Relaxed structures from a DFT study of CH4 adsorbed on fluorinated wurtzite ZnO(10-10), with 11.9 F per nm²

They can include metastable forms and reference structures, such as a clean host or a free molecule. Learned potentials proposed many of the starting structures, and made any amorphous part.

A slab (CF32H4O48Zn64), relaxed in r2SCAN+rVV10 with the first 72 atoms held:
149
Lattice="12.9027 0 0 0 10.3924 0 0 0 30" pbc="T T F"
F 0.228 5.084 5
F 6.679 5.086 5.002
F 0.231 10.291 5
F 6.679 10.28 5.001
F 3.348 4.795 5.56
F 9.8 4.792 5.567
F 3.35 9.99 5.565
F 9.803 9.985 5.575
Zn 5.143 0.086 6.165
Zn 11.598 0.092 6.163
Zn 5.142 5.278 6.165
Zn 11.596 5.282 6.166
Zn 1.609 5.006 6.352
Zn 8.059 5.004 6.354
Zn 1.609 10.204 6.354
Zn 8.057 10.197 6.355
O 4.894 1.881 6.752
O 11.345 1.885 6.753
O 4.891 7.072 6.755
O 11.343 7.074 6.755
F 1.657 1.815 6.924
F 8.106 1.809 6.923
F 1.655 7.01 6.924
F 8.105 7.008 6.924
Zn 6.365 2.623 7.646
Zn 12.816 2.628 7.646
O 0.067 4.546 7.565
O 6.515 4.541 7.564
Zn 6.362 7.818 7.645
Zn 12.815 7.821 7.645
O 0.065 9.74 7.562
O 6.511 9.736 7.564
Zn 3.394 2.386 7.68
Zn 9.843 2.387 7.68
Zn 3.392 7.582 7.68
Zn 9.842 7.583 7.68
F 2.96 4.326 7.984
F 9.396 4.321 7.989
F 2.952 9.521 7.987
F 9.393 9.515 7.994
Zn 0.012 5.168 9.414
Zn 6.463 5.165 9.413
Zn 0.011 10.362 9.412
Zn 6.462 10.361 9.413
O 0.015 1.943 9.505
O 6.466 1.941 9.506
O 0.015 7.141 9.506
O 6.466 7.138 9.506
O 3.229 1.921 9.574
O 9.68 1.92 9.573
O 3.228 7.118 9.574
O 9.68 7.115 9.574
Zn 3.212 5.186 9.766
Zn 9.664 5.185 9.766
Zn 3.213 10.382 9.767
Zn 9.664 10.382 9.767
Zn 1.595 2.583 10.441
Zn 4.875 2.57 10.447
Zn 8.046 2.583 10.441
Zn 11.327 2.569 10.447
Zn 1.595 7.781 10.441
Zn 4.876 7.765 10.447
Zn 8.047 7.78 10.441
Zn 11.326 7.766 10.447
O 1.552 4.545 10.519
O 4.884 4.542 10.481
O 8.002 4.544 10.52
O 11.336 4.541 10.481
O 1.551 9.742 10.519
O 4.884 9.737 10.481
O 8.002 9.741 10.52
O 11.336 9.738 10.481
O 1.55 1.964 12.31
O 4.893 1.953 12.342
O 8.001 1.958 12.308
O 11.345 1.952 12.343
Zn 4.899 5.176 12.346
Zn 11.357 5.179 12.345
O 1.551 7.158 12.309
O 4.893 7.151 12.345
O 8.003 7.157 12.312
O 11.343 7.153 12.345
Zn 4.906 10.371 12.347
Zn 11.353 10.369 12.349
Zn 1.57 0.001 12.373
Zn 1.569 5.195 12.377
Zn 8.019 5.194 12.376
Zn 8.022 10.387 12.378
Zn 9.666 2.6 13.046
Zn 3.216 7.799 13.05
Zn 3.218 2.602 13.05
Zn 9.666 7.793 13.062
O 3.233 4.539 13.214
O 9.689 4.538 13.2
O 3.235 9.737 13.207
O 9.687 9.732 13.216
O 6.455 4.55 13.33
O 0.008 4.556 13.34
O 0.011 9.746 13.332
O 6.461 9.741 13.335
Zn 0.015 2.585 13.42
Zn 6.468 2.58 13.422
Zn 0.017 7.776 13.424
Zn 6.469 7.771 13.428
F 2.963 1.748 14.832
F 9.408 1.747 14.826
F 2.961 6.942 14.831
F 9.41 6.928 14.842
Zn 3.396 4.995 15.109
Zn 9.848 4.982 15.097
Zn 3.395 10.195 15.101
Zn 9.848 10.197 15.112
Zn 6.359 0.035 15.19
Zn 12.823 0.051 15.181
Zn 6.357 5.233 15.186
Zn 12.804 5.238 15.199
O 0.072 1.968 15.269
O 6.512 1.951 15.267
O 6.523 7.149 15.28
O 0.066 7.156 15.273
F 8.106 4.378 15.812
F 1.661 4.435 15.889
F 1.665 9.62 15.878
F 8.114 9.623 15.879
O 4.879 4.49 16.067
O 11.323 4.487 16.072
O 4.874 9.688 16.061
O 11.341 9.716 16.064
Zn 1.609 2.436 16.475
Zn 8.059 2.417 16.476
Zn 1.617 7.623 16.469
Zn 8.064 7.625 16.487
Zn 5.137 2.694 16.65
Zn 11.587 2.692 16.658
Zn 5.138 7.9 16.657
Zn 11.607 7.928 16.658
F 3.344 2.217 17.262
F 9.801 2.18 17.255
F 3.352 7.4 17.262
F 9.811 7.482 17.262
F 0.224 2.534 17.824
F 6.669 2.493 17.822
F 0.24 7.741 17.824
F 6.674 7.76 17.829
H 9.461 4.965 18.174
H 7.745 5.438 18.4
C 8.63 5.014 18.877
H 8.389 4.015 19.236
H 8.914 5.65 19.712

A slab (CF32H4O48Zn64), relaxed in r2SCAN+rVV10 with the first 72 atoms held:
149
Lattice="12.9027 0 0 0 10.3924 0 0 0 30" pbc="T T F"
F 0.228 5.084 5
F 6.679 5.086 5.002
F 0.231 10.291 5
F 6.679 10.28 5.001
F 3.348 4.795 5.56
F 9.8 4.792 5.567
F 3.35 9.99 5.565
F 9.803 9.985 5.575
Zn 5.143 0.086 6.165
Zn 11.598 0.092 6.163
Zn 5.142 5.278 6.165
Zn 11.596 5.282 6.166
Zn 1.609 5.006 6.352
Zn 8.059 5.004 6.354
Zn 1.609 10.204 6.354
Zn 8.057 10.197 6.355
O 4.894 1.881 6.752
O 11.345 1.885 6.753
O 4.891 7.072 6.755
O 11.343 7.074 6.755
F 1.657 1.815 6.924
F 8.106 1.809 6.923
F 1.655 7.01 6.924
F 8.105 7.008 6.924
Zn 6.365 2.623 7.646
Zn 12.816 2.628 7.646
O 0.067 4.546 7.565
O 6.515 4.541 7.564
Zn 6.362 7.818 7.645
Zn 12.815 7.821 7.645
O 0.065 9.74 7.562
O 6.511 9.736 7.564
Zn 3.394 2.386 7.68
Zn 9.843 2.387 7.68
Zn 3.392 7.582 7.68
Zn 9.842 7.583 7.68
F 2.96 4.326 7.984
F 9.396 4.321 7.989
F 2.952 9.521 7.987
F 9.393 9.515 7.994
Zn 0.012 5.168 9.414
Zn 6.463 5.165 9.413
Zn 0.011 10.362 9.412
Zn 6.462 10.361 9.413
O 0.015 1.943 9.505
O 6.466 1.941 9.506
O 0.015 7.141 9.506
O 6.466 7.138 9.506
O 3.229 1.921 9.574
O 9.68 1.92 9.573
O 3.228 7.118 9.574
O 9.68 7.115 9.574
Zn 3.212 5.186 9.766
Zn 9.664 5.185 9.766
Zn 3.213 10.382 9.767
Zn 9.664 10.382 9.767
Zn 1.595 2.583 10.441
Zn 4.875 2.57 10.447
Zn 8.046 2.583 10.441
Zn 11.327 2.569 10.447
Zn 1.595 7.781 10.441
Zn 4.876 7.765 10.447
Zn 8.047 7.78 10.441
Zn 11.326 7.766 10.447
O 1.552 4.545 10.519
O 4.884 4.542 10.481
O 8.002 4.544 10.52
O 11.336 4.541 10.481
O 1.551 9.742 10.519
O 4.884 9.737 10.481
O 8.002 9.741 10.52
O 11.336 9.738 10.481
O 1.55 1.963 12.31
O 4.893 1.954 12.343
O 8.001 1.962 12.309
O 11.344 1.954 12.344
Zn 4.904 5.175 12.347
Zn 11.355 5.175 12.348
O 1.55 7.158 12.309
O 4.893 7.15 12.344
O 8.001 7.157 12.309
O 11.344 7.15 12.344
Zn 4.904 10.37 12.348
Zn 11.356 10.37 12.348
Zn 1.572 0 12.374
Zn 8.018 -0.001 12.374
Zn 1.568 5.195 12.376
Zn 8.02 5.194 12.376
Zn 9.667 2.602 13.05
Zn 3.215 7.796 13.049
Zn 3.216 2.601 13.051
Zn 9.668 7.795 13.052
O 3.234 4.538 13.21
O 9.686 4.539 13.211
O 3.236 9.734 13.211
O 9.683 9.734 13.203
O 0.009 4.551 13.338
O 6.46 4.551 13.337
O 0.013 9.744 13.328
O 6.46 9.746 13.338
Zn 0.015 2.581 13.424
Zn 6.467 2.58 13.423
Zn 0.015 7.774 13.428
Zn 6.467 7.775 13.423
F 2.96 1.743 14.832
F 9.41 1.745 14.831
F 2.965 6.94 14.831
F 9.404 6.937 14.832
Zn 3.395 4.993 15.105
Zn 9.847 4.994 15.108
Zn 3.397 10.189 15.107
Zn 9.84 10.192 15.097
Zn 6.36 0.04 15.192
Zn 12.819 0.04 15.181
Zn 6.359 5.237 15.192
Zn 12.809 5.237 15.195
O 0.069 1.956 15.272
O 6.518 1.957 15.271
O 0.071 7.152 15.275
O 6.518 7.154 15.272
F 1.663 4.424 15.884
F 8.113 4.425 15.884
F 1.664 9.619 15.885
F 8.115 9.623 15.888
O 11.333 9.674 16.027
O 4.878 4.492 16.064
O 11.329 4.482 16.063
O 4.878 9.691 16.068
Zn 1.612 2.427 16.472
Zn 8.06 2.428 16.472
Zn 1.617 7.617 16.468
Zn 8.066 7.622 16.472
Zn 5.139 2.702 16.66
Zn 11.59 2.693 16.662
Zn 5.144 7.901 16.661
Zn 11.598 7.913 16.684
F 3.348 2.213 17.262
F 9.796 2.211 17.26
F 3.353 7.409 17.261
F 9.802 7.405 17.262
F 0.23 2.524 17.826
F 6.679 2.531 17.824
F 0.241 7.709 17.83
F 6.685 7.732 17.824
H 10.265 10.095 18.611
H 11.855 0.445 18.906
C 11.116 10.135 19.288
H 11.571 9.149 19.379
H 10.779 0.072 20.269

A slab (CF32H4O48Zn64), relaxed in r2SCAN+rVV10 with the first 72 atoms held:
149
Lattice="12.9027 0 0 0 10.3924 0 0 0 30" pbc="T T F"
F 0.228 5.084 5
F 6.679 5.086 5.002
F 0.231 10.291 5
F 6.679 10.28 5.001
F 3.348 4.795 5.56
F 9.8 4.792 5.567
F 3.35 9.99 5.565
F 9.803 9.985 5.575
Zn 5.143 0.086 6.165
Zn 11.598 0.092 6.163
Zn 5.142 5.278 6.165
Zn 11.596 5.282 6.166
Zn 1.609 5.006 6.352
Zn 8.059 5.004 6.354
Zn 1.609 10.204 6.354
Zn 8.057 10.197 6.355
O 4.894 1.881 6.752
O 11.345 1.885 6.753
O 4.891 7.072 6.755
O 11.343 7.074 6.755
F 1.657 1.815 6.924
F 8.106 1.809 6.923
F 1.655 7.01 6.924
F 8.105 7.008 6.924
Zn 6.365 2.623 7.646
Zn 12.816 2.628 7.646
O 0.067 4.546 7.565
O 6.515 4.541 7.564
Zn 6.362 7.818 7.645
Zn 12.815 7.821 7.645
O 0.065 9.74 7.562
O 6.511 9.736 7.564
Zn 3.394 2.386 7.68
Zn 9.843 2.387 7.68
Zn 3.392 7.582 7.68
Zn 9.842 7.583 7.68
F 2.96 4.326 7.984
F 9.396 4.321 7.989
F 2.952 9.521 7.987
F 9.393 9.515 7.994
Zn 0.012 5.168 9.414
Zn 6.463 5.165 9.413
Zn 0.011 10.362 9.412
Zn 6.462 10.361 9.413
O 0.015 1.943 9.505
O 6.466 1.941 9.506
O 0.015 7.141 9.506
O 6.466 7.138 9.506
O 3.229 1.921 9.574
O 9.68 1.92 9.573
O 3.228 7.118 9.574
O 9.68 7.115 9.574
Zn 3.212 5.186 9.766
Zn 9.664 5.185 9.766
Zn 3.213 10.382 9.767
Zn 9.664 10.382 9.767
Zn 1.595 2.583 10.441
Zn 4.875 2.57 10.447
Zn 8.046 2.583 10.441
Zn 11.327 2.569 10.447
Zn 1.595 7.781 10.441
Zn 4.876 7.765 10.447
Zn 8.047 7.78 10.441
Zn 11.326 7.766 10.447
O 1.552 4.545 10.519
O 4.884 4.542 10.481
O 8.002 4.544 10.52
O 11.336 4.541 10.481
O 1.551 9.742 10.519
O 4.884 9.737 10.481
O 8.002 9.741 10.52
O 11.336 9.738 10.481
O 1.549 1.962 12.31
O 4.892 1.954 12.343
O 8.001 1.961 12.309
O 11.344 1.953 12.344
Zn 4.904 5.174 12.348
Zn 11.356 5.175 12.347
O 4.892 7.149 12.343
O 1.55 7.159 12.309
O 8.002 7.159 12.31
O 11.344 7.15 12.344
Zn 4.903 10.371 12.347
Zn 11.355 10.37 12.349
Zn 1.572 5.195 12.374
Zn 8.018 5.195 12.374
Zn 1.568 10.391 12.376
Zn 8.021 10.39 12.377
Zn 3.215 2.6 13.05
Zn 9.667 2.599 13.05
Zn 3.216 7.796 13.05
Zn 9.667 7.797 13.052
O 3.235 4.538 13.212
O 9.684 4.537 13.204
O 3.234 9.734 13.21
O 9.686 9.734 13.213
O 0.012 4.548 13.33
O 6.46 4.549 13.337
O 0.009 9.748 13.338
O 6.459 9.746 13.336
Zn 0.014 2.578 13.428
Zn 6.467 2.578 13.422
Zn 0.016 7.778 13.424
Zn 6.466 7.776 13.422
F 2.964 1.741 14.831
F 9.4 1.74 14.829
F 2.962 6.94 14.832
F 9.409 6.938 14.833
Zn 3.397 4.994 15.108
Zn 9.842 4.992 15.098
Zn 3.394 10.187 15.105
Zn 9.848 10.192 15.109
Zn 6.358 0.04 15.191
Zn 12.81 0.044 15.195
Zn 6.361 5.235 15.191
Zn 12.818 5.236 15.183
O 0.071 1.959 15.276
O 6.517 1.957 15.271
O 0.07 7.152 15.271
O 6.517 7.152 15.269
F 1.664 4.424 15.886
F 8.114 4.423 15.884
F 1.662 9.618 15.885
F 8.113 9.622 15.882
O 11.332 4.482 16.036
O 4.879 4.495 16.068
O 4.877 9.685 16.064
O 11.331 9.679 16.062
Zn 1.62 2.42 16.466
Zn 8.067 2.423 16.469
Zn 1.612 7.621 16.473
Zn 8.059 7.626 16.468
Zn 5.146 2.704 16.661
Zn 11.602 2.722 16.694
Zn 5.139 7.895 16.66
Zn 11.594 7.891 16.662
F 3.356 2.211 17.26
F 9.806 2.196 17.257
F 3.348 7.405 17.262
F 9.795 7.418 17.261
F 0.25 2.513 17.831
F 6.689 2.534 17.822
F 0.229 7.712 17.826
F 6.679 7.726 17.823
H 10.512 5.56 18.795
H 12.139 4.84 18.889
H 10.695 3.834 19.186
C 11.133 4.826 19.305
H 11.182 5.062 20.366
